Relaxed structures from a DFT study of these cases:
- Al on Ga's site with added F near the interface of amorphous Al2O3 on amorphous InGaZnO4
- Al on Ga's site near the interface of amorphous Al2O3 on amorphous InGaZnO4

They can include metastable forms and reference structures, such as a clean host or a free molecule. Learned potentials proposed many of the starting structures, and made any amorphous part.

A periodic cell (Al53FGa19In20O158Zn20, net moment 1 μB), relaxed in r2SCAN:
271
Lattice="11 0 0 0 11 0 0 0 25.6374" pbc="T T T"
O 7.589 9.477 0.237
Ga 8.274 3.716 0.308
O 0.285 9.91 0.258
In 2.565 3.915 0.497
Zn 6.885 0.239 0.588
Zn 3.619 0.489 0.666
O 5.721 7.161 0.658
Ga 5.689 5.272 1.096
O 8.979 5.29 1.055
In 3.576 7.477 1.059
O 1.388 7.69 1.121
In 9.416 9.063 1.103
O 5.898 3.205 1.191
In 10.957 6.114 1.151
O 3.836 5.36 1.31
O 3.373 9.717 1.516
O 3.105 2.171 1.594
O 9.03 2.619 1.611
Zn 10.93 2.859 1.647
O 0.418 0.953 1.752
Zn 1.508 9.613 1.835
O 5.653 0.277 2.135
O 0.909 4.417 2.177
O 9.678 7.462 2.547
Ga 5.816 2.037 2.563
O 8.861 10.47 2.617
O 6.406 5.501 2.892
Zn 8.466 5.719 2.911
Ga 10.441 0.249 3.129
O 4.354 7.655 3.072
Ga 2.876 1.931 3.377
In 4.413 9.838 3.367
Zn 8.807 2.742 3.527
O 0.466 9.655 3.503
O 1.132 6.648 3.705
O 7.129 1.876 3.872
O 4.612 2.588 3.887
O 2.957 0.235 4.01
Zn 5.029 4.592 4.027
Ga 1.355 4.787 3.957
Ga 10.802 7.898 3.963
O 9.284 4.459 4.212
O 1.678 2.891 4.341
Zn 2.95 7.054 4.268
In 6.096 7.281 4.266
O 6.197 9.346 4.3
In 7.614 10.841 4.404
O 10.056 1.413 4.469
O 3.221 5.096 4.555
Zn 1.724 10.086 4.983
O 7.948 6.852 5.081
O 3.106 8.771 5.148
Ga 5.695 2.203 5.52
Zn 0.076 2.698 5.599
O 6.178 4.025 5.56
O 0.8 4.726 5.837
O 10.727 7.999 5.762
O 8.919 10.043 5.819
In 8.299 4.918 5.945
O 6.555 0.695 6.089
O 5.109 6.694 6.088
In 2.76 3.796 6.256
O 4.059 2.018 6.521
Zn 0.333 6.379 6.658
In 8.731 8.131 6.701
O 1.027 10.586 6.738
In 3.949 8.115 6.946
In 9.932 0.293 7.106
O 1.435 2.365 7.129
O 9.682 2.419 7.09
Zn 2.7 0.688 7.188
Zn 5.673 5.18 7.281
O 9.475 6.174 7.372
O 1.901 7.498 7.552
O 4.197 9.995 7.708
O 7.506 4.354 7.78
Ga 0.948 9.083 7.828
O 4.01 4.264 7.865
O 7.012 8.651 7.922
In 6.319 10.677 7.909
O 10.185 8.901 8.386
O 8.336 0.285 8.512
Ga 4.296 2.516 8.483
In 8.001 2.472 8.523
O 5.998 1.8 8.603
In 0.179 2.937 8.691
Zn 8.648 5.435 9.006
O 3.252 1.018 9.093
O 5.875 5.929 9.123
O 10.863 0.882 9.238
O 1.892 9.548 9.405
Zn 2.088 7.313 9.555
O 9.464 3.733 9.651
Ga 3.828 9.925 9.662
In 6.352 7.875 9.764
O 4.182 8.019 9.827
O 2.706 5.508 9.925
Zn 1.569 0.408 9.984
O 1.576 3.649 10.031
Ga 9.986 7.958 9.985
Ga 4.532 5.148 10.083
O 5.651 10.406 10.056
O 0.217 6.662 10.166
O 8.355 7.024 10.193
O 4.481 3.253 10.331
In 9.279 0.191 10.457
Zn 5.899 1.448 10.568
O 7.853 1.746 10.678
Ga 2.881 2.925 11.243
O 9.789 9.341 11.235
In 1.112 5.265 11.545
O 2.041 1.346 11.577
F 2.318 7.32 11.563
In 9.101 3.015 11.718
O 4.788 6.008 11.704
Al 4.15 7.711 11.772
O 3.505 9.635 11.752
O 5.955 8.346 11.989
Zn 8.231 6.508 12.084
O 5.123 1.324 12.308
O 10.936 3.592 12.315
Zn 5.248 10.38 12.283
O 10.04 0.951 12.4
O 8.138 4.716 12.43
O 2.7 4.152 12.588
Ga 0.824 1.277 12.914
Ga 9.93 9.127 13.082
Zn 4.284 5.014 13.301
O 8.43 7.948 13.304
Ga 2.429 9.248 13.288
O 0.627 8.403 13.409
O 0.341 5.698 13.521
O 3.664 7.742 13.484
Ga 5.922 2.159 13.672
O 7.809 2.291 13.706
Ga 6.666 8.438 13.745
O 1.524 10.828 13.835
O 5.874 3.98 13.924
O 6.324 10.231 14.03
Al 0.02 4.04 14.099
Al 7.727 4.179 14.066
O 0.636 2.338 14.377
Al 0.611 7.048 14.549
O 9.574 10.122 14.578
In 9.332 1.227 14.813
O 9.378 3.843 14.889
O 7.492 5.705 15.021
O 3.08 9.358 15.173
O 4.146 5.782 15.251
Al 3.682 7.634 15.277
O 5.798 7.682 15.271
O 5.362 1.544 15.362
O 2.009 6.817 15.53
O 10.232 7.343 15.596
Al 1.879 10.544 15.584
Al 6.208 10.998 15.625
O 3.065 3.441 15.748
Al 5.831 5.796 15.787
O 0.714 4.332 15.884
Al 2.482 5.119 15.981
Al 9.849 9.088 16.031
Al 1.373 2.579 16.064
Al 8.671 6.598 16.058
O 7.838 0.422 16.204
O 2.217 1.067 16.303
Al 4.59 2.835 16.386
O 8.223 8.356 16.372
O 0.457 9.785 16.389
O 10.493 1.966 16.578
Al 9.721 3.628 16.716
O 5.734 4.197 16.724
O 5.551 9.832 16.773
Al 6.545 8.305 16.935
O 8.928 5.237 17.191
O 8.025 2.909 17.275
O 3.943 7.738 17.253
O 6.671 6.452 17.372
Al 7.242 4.453 17.627
Al 7.876 1.233 17.782
O 2.482 5.301 17.763
Al 4.188 9.392 17.81
O 2.741 10.27 17.768
O 4.286 2.03 17.911
O 1.535 2.685 18.03
Al 2.624 1.137 18.141
Al 1.003 9.676 18.093
Al 2.736 6.944 18.31
O 10.315 3.614 18.498
O 1.378 8.018 18.521
O 6.464 0.599 18.631
Al 10.865 1.873 18.624
Al 1.168 4.39 18.648
O 10.209 9.181 18.588
O 6.743 8.569 18.712
O 0.853 0.303 18.831
O 9.293 0.901 18.777
O 0.13 5.83 18.896
Al 9.463 5.135 19.226
Al 7.211 6.864 19.164
O 7.472 4.832 19.339
O 8.951 6.918 19.336
Al 10.708 7.525 19.276
Al 5.11 1.597 19.457
O 4.548 9.41 19.616
Al 9.474 10.383 19.662
Al 6.368 10.042 19.786
O 3.331 0.993 19.884
O 3.461 6.787 19.915
O 1.901 4.303 20.331
O 0.44 2.001 20.44
O 6.001 2.874 20.429
O 5.948 6.46 20.356
O 7.982 10.227 20.5
Al 0.956 0.28 20.721
Al 4.835 7.833 20.727
Al 6.158 4.69 20.793
O 2.056 9.827 20.834
O 5.56 0.427 20.863
O 9.781 4.77 20.943
Al 3.741 10.556 20.91
O 0.118 7.544 21.004
Al 2.96 5.54 21.056
O 10.428 10.451 21.098
Al 1.315 3.06 21.473
O 6.183 8.848 21.458
O 4.382 4.63 21.625
Al 6.602 1.72 21.799
Al 0.06 5.842 21.821
Al 1.667 8.235 21.776
O 3.603 8.266 22.001
Al 7.598 9.654 22.124
O 8.278 2.374 22.227
O 1.826 6.328 22.152
O 7.202 4.899 22.298
Al 8.886 4.233 22.389
O 1.004 0.532 22.534
O 2.703 2.505 22.5
O 0.444 4.02 22.637
O 3.858 10.961 22.724
Al 4.15 3.428 22.913
Al 10.611 10.285 22.879
O 6.988 0.137 22.986
O 9.057 9.102 22.982
O 5.629 2.479 23.096
O 9.788 5.981 23.091
Al 2.479 0.896 23.312
O 0.771 8.907 23.281
O 5.026 6.449 23.602
Al 4.14 7.914 23.627
Al 6.58 5.771 23.722
Al 5.345 10.825 23.687
Al 8.715 1.738 23.846
Al 9.269 7.495 23.772
O 10.002 0.542 24.187
O 9.319 3.553 24.191
O 7.577 7.178 24.201
Al 0.104 3.93 24.332
O 5.359 9.132 24.252
O 4.064 3.501 24.683
O 2.816 8.027 24.747
O 2.167 0.537 24.969
Al 5.718 2.671 24.997
Al 1.041 8.401 25.014
O 5.188 0.842 25.133
O 7.503 1.957 25.145
O 6.679 4.596 25.089
O 1.008 5.139 25.212
O 10.261 7.677 25.235
Al 6.556 8.227 25.215
O 0.575 2.57 25.352
Al 0.464 0.736 25.519

A periodic cell (Al53FGa19In20O158Zn20, net moment 1 μB), relaxed in r2SCAN:
271
Lattice="11 0 0 0 11 0 0 0 25.6374" pbc="T T T"
O 7.575 9.488 0.208
O 0.282 9.926 0.232
Ga 8.307 3.754 0.301
In 2.569 3.953 0.49
Zn 6.96 0.258 0.693
Zn 3.547 0.56 0.679
O 5.714 7.192 0.653
In 9.415 9.103 1.031
Ga 5.692 5.3 1.052
O 8.982 5.331 1.073
In 3.581 7.52 1.059
O 1.398 7.733 1.13
O 5.833 3.228 1.16
In 10.961 6.15 1.168
O 3.84 5.391 1.305
O 3.072 2.213 1.647
O 9.084 2.666 1.598
Zn 10.987 2.9 1.634
O 3.34 9.832 1.583
O 0.4 0.976 1.732
Zn 1.466 9.661 1.835
O 0.936 4.472 2.175
O 5.822 0.299 2.353
O 8.774 10.62 2.433
O 9.639 7.557 2.502
Ga 5.787 2.133 2.567
O 6.393 5.551 2.832
Zn 8.45 5.821 2.923
Ga 10.349 0.313 3.074
O 4.289 7.708 3.055
Ga 2.827 2.043 3.445
Zn 8.867 2.879 3.503
O 0.384 9.741 3.476
In 4.253 9.896 3.478
O 1.027 6.71 3.684
O 7.156 2.124 3.809
O 4.584 2.698 3.882
Zn 4.954 4.715 3.929
Ga 10.723 7.99 3.942
Ga 1.298 4.868 3.981
In 7.358 10.944 4.113
O 2.893 0.381 4.171
O 9.393 4.565 4.214
Zn 2.86 7.109 4.221
In 6.046 7.334 4.206
O 1.597 3.006 4.365
O 6.01 9.398 4.449
O 10.093 1.47 4.478
O 3.177 5.185 4.551
O 7.938 6.899 4.923
Zn 1.568 10.204 5.029
O 2.917 8.841 5.053
O 8.751 10.08 5.441
Ga 5.728 2.465 5.485
O 6.167 4.281 5.474
Zn 0.154 2.946 5.706
O 10.628 8.147 5.734
O 6.598 0.933 5.926
O 0.845 4.935 5.916
In 8.317 5.002 5.912
O 5.036 6.832 6.007
In 2.8 4.117 6.416
In 9.769 0.536 6.473
In 8.637 8.245 6.523
O 4.165 2.413 6.583
Zn 0.259 6.578 6.72
O 0.831 10.772 6.732
In 3.915 8.347 6.811
Zn 2.758 0.989 7.043
O 9.781 2.599 7.058
O 1.532 2.583 7.218
Zn 5.678 5.379 7.213
O 4.136 10.455 7.2
O 9.364 6.331 7.344
O 1.723 7.717 7.563
In 6.365 10.856 7.646
O 7.477 4.344 7.69
O 7.024 8.835 7.72
Ga 0.858 9.348 7.947
O 8.453 0.406 8.141
O 4.045 4.567 8.062
In 8.109 2.534 8.525
Ga 4.426 2.723 8.564
O 6.086 1.89 8.655
O 10.165 9.102 8.66
In 0.251 3.078 8.839
O 4.173 8.339 8.881
Zn 8.441 5.521 8.966
O 6.086 6.101 9.04
O 3.34 1.195 9.059
Ga 3.867 10.238 9.098
Zn 2.31 7.416 9.428
O 1.993 9.833 9.37
O 10.966 1.164 9.638
In 6.272 8.132 9.55
O 9.423 3.825 9.664
O 5.659 10.395 9.726
O 1.691 3.988 10.038
In 9.381 10.924 10
Zn 1.718 0.617 10.116
Ga 4.811 5.302 10.098
Ga 10.037 7.906 10.122
O 8.402 7.046 10.188
O 0.538 6.898 10.296
O 4.545 3.46 10.371
Zn 6.108 1.178 10.557
O 8.053 1.489 10.581
O 3.476 6.473 10.632
Ga 2.908 3.152 11.249
O 9.665 9.343 11.311
In 1.097 5.34 11.644
O 5.705 8.116 11.573
O 2.245 1.499 11.723
In 9.191 2.83 11.726
O 5.788 5.704 11.78
Zn 7.742 6.299 11.924
Al 3.951 7.67 11.892
O 3.298 9.386 11.952
O 5.169 1.285 12.22
O 0.049 3.506 12.286
O 8.283 4.564 12.465
O 2.86 4.43 12.564
F 2.217 7.263 12.555
Zn 4.632 10.532 12.656
O 10.06 1.041 12.758
Ga 0.875 1.395 12.96
Ga 9.48 8.985 13.118
O 7.996 7.814 13.205
Ga 1.931 9.186 13.231
Zn 4.441 5.143 13.387
O 0.244 8.362 13.489
Ga 5.883 2.138 13.648
O 0.194 5.625 13.552
O 4.462 7.314 13.553
O 7.728 2.2 13.726
Ga 6.217 8.188 13.686
O 5.877 3.942 13.941
O 1.46 10.845 13.877
O 5.965 10.03 14.02
Al 0.021 3.966 14.104
Al 7.765 4.082 14.078
O 0.983 2.503 14.369
Al 0.509 6.959 14.57
O 9.36 9.969 14.641
In 9.269 1.111 14.789
O 9.408 3.671 14.888
O 2.946 9.099 14.905
O 7.499 5.563 15.118
O 5.269 1.454 15.299
Al 3.728 7.476 15.314
O 2.019 6.682 15.38
O 4.167 5.668 15.46
O 5.814 7.581 15.504
Al 1.923 10.419 15.602
Al 6.106 10.895 15.59
O 10.194 7.209 15.688
O 3.077 3.383 15.838
Al 5.86 5.707 15.94
O 0.658 4.272 16.033
Al 2.472 5.04 16.029
Al 9.83 8.97 16.041
Al 1.427 2.506 16.09
O 7.721 0.351 16.17
Al 8.627 6.495 16.18
O 2.262 0.969 16.285
Al 4.602 2.75 16.411
O 0.451 9.668 16.362
O 10.553 1.847 16.525
O 8.249 8.263 16.51
Al 9.819 3.541 16.704
O 5.777 4.063 16.806
O 5.515 9.775 16.826
Al 6.574 8.266 17.005
O 8.092 2.784 17.288
O 8.965 5.108 17.256
O 3.864 7.678 17.273
O 6.742 6.337 17.47
Al 7.301 4.299 17.681
O 2.721 10.134 17.653
Al 7.871 1.116 17.763
O 2.464 5.246 17.801
O 4.312 1.895 17.913
Al 4.181 9.296 17.868
O 1.567 2.574 18.044
Al 2.64 1.028 18.126
Al 0.972 9.573 18.075
Al 2.72 6.868 18.364
O 10.355 3.499 18.52
Al 10.888 1.761 18.602
Al 1.162 4.293 18.645
O 1.363 7.937 18.563
O 10.207 9.089 18.612
O 6.489 0.509 18.684
O 9.315 0.775 18.731
O 0.889 0.199 18.82
O 6.731 8.487 18.777
O 0.136 5.737 18.953
Al 9.477 5.025 19.244
Al 7.226 6.773 19.209
Al 10.699 7.435 19.308
O 7.495 4.697 19.399
O 8.957 6.818 19.379
Al 5.112 1.492 19.475
O 4.54 9.329 19.648
Al 9.468 10.294 19.674
Al 6.374 9.969 19.829
O 3.341 0.863 19.876
O 3.48 6.716 19.947
O 1.919 4.221 20.333
O 0.456 1.912 20.432
O 5.96 6.372 20.388
O 5.972 2.782 20.465
O 7.988 10.175 20.542
Al 0.971 0.201 20.715
Al 6.164 4.6 20.805
Al 4.854 7.752 20.755
O 5.553 0.337 20.904
O 2.057 9.753 20.856
O 9.788 4.684 20.973
O 0.106 7.48 21.036
Al 3.748 10.458 20.96
Al 2.964 5.459 21.069
O 10.438 10.386 21.098
Al 1.313 2.988 21.466
O 6.2 8.771 21.486
O 4.392 4.567 21.652
Al 6.593 1.642 21.823
Al 0.069 5.772 21.827
Al 1.663 8.172 21.786
O 3.615 8.242 22.007
O 8.259 2.326 22.249
O 1.841 6.276 22.155
Al 7.593 9.607 22.164
O 7.193 4.841 22.318
Al 8.866 4.171 22.397
O 1.001 0.478 22.535
O 2.71 2.44 22.486
O 0.485 3.979 22.641
O 3.862 10.917 22.775
Al 4.148 3.358 22.919
Al 10.613 10.248 22.878
O 6.99 0.098 23.027
O 9.07 9.075 23.005
O 5.612 2.384 23.135
O 9.807 5.928 23.114
Al 2.471 0.853 23.31
O 0.776 8.869 23.282
O 5.032 6.442 23.612
Al 4.152 7.912 23.633
Al 6.586 5.761 23.71
Al 9.293 7.456 23.767
Al 5.348 10.829 23.754
Al 8.698 1.711 23.871
O 9.999 0.533 24.193
O 9.321 3.531 24.192
O 7.589 7.167 24.188
Al 0.105 3.953 24.325
O 5.361 9.123 24.255
O 4.059 3.474 24.684
O 2.832 8.051 24.759
O 2.147 0.549 24.971
Al 5.712 2.637 25.022
Al 1.05 8.404 25.015
O 6.703 4.611 25.095
O 5.199 0.81 25.241
O 7.504 1.956 25.183
O 1.002 5.165 25.212
O 10.278 7.67 25.23
Al 6.565 8.223 25.196
O 0.588 2.593 25.342
Al 0.441 0.76 25.501

A periodic cell (Al53FGa19In20O158Zn20, net moment 1 μB), relaxed in r2SCAN:
271
Lattice="11 0 0 0 11 0 0 0 25.6374" pbc="T T T"
O 7.59 9.474 0.226
O 0.296 9.911 0.241
Ga 8.314 3.751 0.316
In 2.585 3.947 0.494
Zn 6.956 0.246 0.679
Zn 3.564 0.538 0.687
O 5.724 7.178 0.661
Ga 5.707 5.292 1.082
O 8.98 5.329 1.096
In 3.594 7.508 1.083
O 1.406 7.713 1.136
In 9.429 9.082 1.058
O 5.857 3.223 1.174
In 10.964 6.137 1.174
O 3.853 5.382 1.316
O 3.101 2.204 1.643
O 9.105 2.66 1.603
Zn 0.009 2.887 1.644
O 3.369 9.8 1.589
O 0.426 0.963 1.742
Zn 1.491 9.639 1.839
O 0.951 4.468 2.182
O 5.843 0.284 2.348
O 9.669 7.537 2.542
O 8.82 10.592 2.467
Ga 5.822 2.115 2.577
O 6.411 5.544 2.869
Zn 8.466 5.809 2.96
Ga 10.394 0.293 3.095
O 4.322 7.689 3.091
Ga 2.865 2.025 3.44
Zn 8.887 2.866 3.509
O 0.429 9.721 3.495
In 4.306 9.871 3.484
O 1.08 6.707 3.709
O 7.188 2.09 3.815
O 4.619 2.678 3.898
Zn 5.007 4.69 3.982
Ga 1.359 4.862 3.978
Ga 10.767 7.975 3.975
O 2.937 0.353 4.137
In 7.41 10.925 4.134
O 9.385 4.546 4.248
Zn 2.901 7.11 4.279
In 6.062 7.317 4.292
O 1.64 2.994 4.356
O 6.064 9.382 4.449
O 10.123 1.459 4.488
O 3.226 5.177 4.578
O 7.958 6.88 4.998
Zn 1.637 10.195 5.026
O 2.982 8.828 5.127
Ga 5.728 2.422 5.518
O 6.192 4.232 5.542
O 8.789 10.064 5.491
Zn 0.15 2.946 5.673
O 10.688 8.125 5.778
O 6.633 0.91 5.944
O 0.873 4.904 5.899
In 8.322 4.971 5.962
O 5.077 6.815 6.117
In 2.814 4.069 6.416
In 9.793 0.547 6.504
O 4.159 2.356 6.603
In 8.698 8.229 6.586
Zn 0.322 6.529 6.746
O 0.851 10.755 6.707
In 3.899 8.287 6.936
O 9.735 2.638 7.02
Zn 2.744 0.939 7.112
O 1.517 2.539 7.184
O 4.211 10.411 7.239
Zn 5.687 5.379 7.347
O 9.437 6.288 7.377
O 1.768 7.655 7.607
In 6.416 10.813 7.657
O 7.451 4.427 7.79
O 7.078 8.797 7.786
Ga 0.835 9.28 7.854
O 4.029 4.526 8.075
O 8.474 0.411 8.169
In 8.102 2.543 8.516
Ga 4.427 2.695 8.58
O 10.159 9.052 8.626
O 6.094 1.873 8.652
In 0.285 3.031 8.825
Zn 8.579 5.493 9.008
O 4.248 8.345 9.027
O 3.344 1.158 9.104
Ga 3.93 10.256 9.125
O 5.92 6.118 9.23
O 2.049 9.762 9.225
O 10.995 1.101 9.523
O 9.465 3.803 9.637
Zn 2.25 7.692 9.611
In 6.339 8.151 9.648
O 5.732 10.382 9.785
O 1.716 3.953 9.999
Ga 9.95 7.917 10.123
In 9.405 10.957 10.052
Zn 1.647 0.407 10.215
Ga 4.612 5.293 10.214
O 8.311 7.01 10.196
O 4.534 3.426 10.388
O 0.478 6.986 10.412
Zn 6.13 1.218 10.565
O 8.065 1.533 10.582
O 3.234 6.5 10.765
Ga 2.883 3.052 11.215
O 9.35 9.299 11.269
In 1.195 5.359 11.588
F 0.841 10.109 11.599
O 2.197 1.459 11.721
In 9.179 2.887 11.702
O 5.446 5.948 11.895
Zn 7.522 6.269 11.933
Al 4.258 7.489 11.94
O 5.847 8.442 11.948
O 3.389 9.144 11.96
O 5.194 1.157 12.226
O 10.964 3.688 12.225
O 8.105 4.536 12.402
Zn 4.947 10.271 12.449
O 2.852 4.316 12.524
O 10.056 1.139 12.759
Ga 0.89 1.331 13.003
Ga 9.694 8.921 13.045
Ga 1.939 9.387 13.071
O 8.253 7.678 13.25
Zn 4.353 5.09 13.425
O 0.455 8.269 13.412
O 3.638 7.025 13.504
O 0.544 5.633 13.621
Ga 5.846 2.061 13.654
O 7.696 2.202 13.81
Ga 6.644 8.392 13.764
O 5.789 3.882 13.935
Al 0.035 4.011 14.019
O 1.462 10.888 14.002
Al 7.719 4.056 14.055
O 6.217 10.15 14.066
O 0.996 2.571 14.319
O 9.447 9.933 14.541
Al 0.619 6.992 14.643
In 9.275 1.079 14.77
O 9.428 3.802 14.823
O 2.983 9.124 14.898
O 7.444 5.553 15.056
Al 3.643 7.489 15.303
O 5.737 7.593 15.257
O 5.288 1.451 15.354
O 4.134 5.66 15.451
O 10.192 7.222 15.619
O 1.982 6.738 15.674
Al 1.967 10.394 15.655
Al 6.168 10.932 15.651
O 3.056 3.387 15.848
Al 5.834 5.689 15.882
Al 9.81 8.973 15.998
Al 1.397 2.499 16.065
O 0.651 4.262 16.135
Al 2.431 5.029 16.098
Al 8.631 6.478 16.057
O 7.812 0.289 16.21
O 2.249 0.98 16.314
O 10.533 1.86 16.444
Al 4.582 2.75 16.416
O 8.183 8.245 16.356
O 0.439 9.647 16.363
Al 9.841 3.57 16.654
O 5.767 4.068 16.776
O 5.508 9.755 16.785
Al 6.513 8.229 16.93
O 8.091 2.773 17.232
O 8.922 5.125 17.195
O 3.938 7.668 17.277
O 6.652 6.394 17.386
Al 7.299 4.273 17.633
O 2.714 10.117 17.628
Al 7.905 1.121 17.77
O 4.297 1.918 17.931
O 2.514 5.214 17.864
Al 4.188 9.301 17.858
Al 2.625 1.041 18.136
O 1.533 2.565 18.066
Al 0.956 9.563 18.073
Al 2.736 6.873 18.343
O 10.31 3.495 18.504
Al 10.89 1.777 18.649
Al 1.142 4.296 18.626
O 1.37 7.933 18.562
O 10.193 9.083 18.605
O 6.49 0.519 18.65
O 6.744 8.506 18.712
O 0.887 0.189 18.829
O 9.331 0.791 18.754
O 0.109 5.736 18.897
Al 7.205 6.787 19.146
Al 9.455 5.03 19.223
O 7.472 4.713 19.338
O 8.937 6.819 19.343
Al 10.692 7.426 19.288
Al 5.118 1.498 19.472
O 4.547 9.333 19.636
Al 9.479 10.293 19.677
Al 6.384 9.963 19.799
O 3.337 0.858 19.878
O 3.467 6.734 19.95
O 1.876 4.236 20.339
O 5.957 6.378 20.348
O 0.451 1.902 20.453
O 5.99 2.786 20.458
O 7.99 10.176 20.527
Al 0.982 0.188 20.723
Al 4.85 7.75 20.749
Al 6.162 4.611 20.785
O 5.564 0.339 20.884
O 2.067 9.742 20.858
O 9.777 4.693 20.953
O 0.11 7.463 21.016
Al 3.758 10.455 20.957
Al 2.954 5.461 21.054
O 10.446 10.373 21.102
Al 1.306 2.991 21.475
O 6.207 8.765 21.461
O 4.385 4.564 21.63
Al 6.602 1.644 21.823
Al 0.067 5.767 21.82
Al 1.667 8.16 21.781
O 3.624 8.24 22.014
Al 7.594 9.603 22.15
O 1.839 6.27 22.16
O 8.27 2.328 22.257
O 7.194 4.846 22.302
Al 8.874 4.181 22.395
O 1.014 0.462 22.542
O 2.706 2.448 22.494
O 0.456 3.97 22.643
O 3.874 10.922 22.768
Al 4.153 3.366 22.916
Al 10.618 10.238 22.885
O 6.987 0.091 23.014
O 9.067 9.07 23.002
O 5.619 2.393 23.13
O 9.8 5.928 23.102
Al 2.482 0.852 23.314
O 0.774 8.849 23.283
O 5.036 6.427 23.605
Al 4.158 7.898 23.639
Al 6.591 5.751 23.712
Al 9.294 7.454 23.77
Al 5.354 10.819 23.753
Al 8.716 1.718 23.879
O 10.01 0.527 24.197
O 9.325 3.534 24.207
O 7.592 7.157 24.195
Al 0.11 3.937 24.335
O 5.374 9.112 24.257
O 4.07 3.475 24.684
O 2.843 8.039 24.77
O 2.163 0.536 24.976
Al 5.724 2.642 25.023
Al 1.059 8.388 25.019
O 6.71 4.599 25.098
O 5.207 0.807 25.235
O 7.513 1.946 25.185
O 1.006 5.152 25.217
O 10.279 7.659 25.238
Al 6.576 8.214 25.208
O 0.599 2.577 25.346
Al 0.457 0.744 25.509
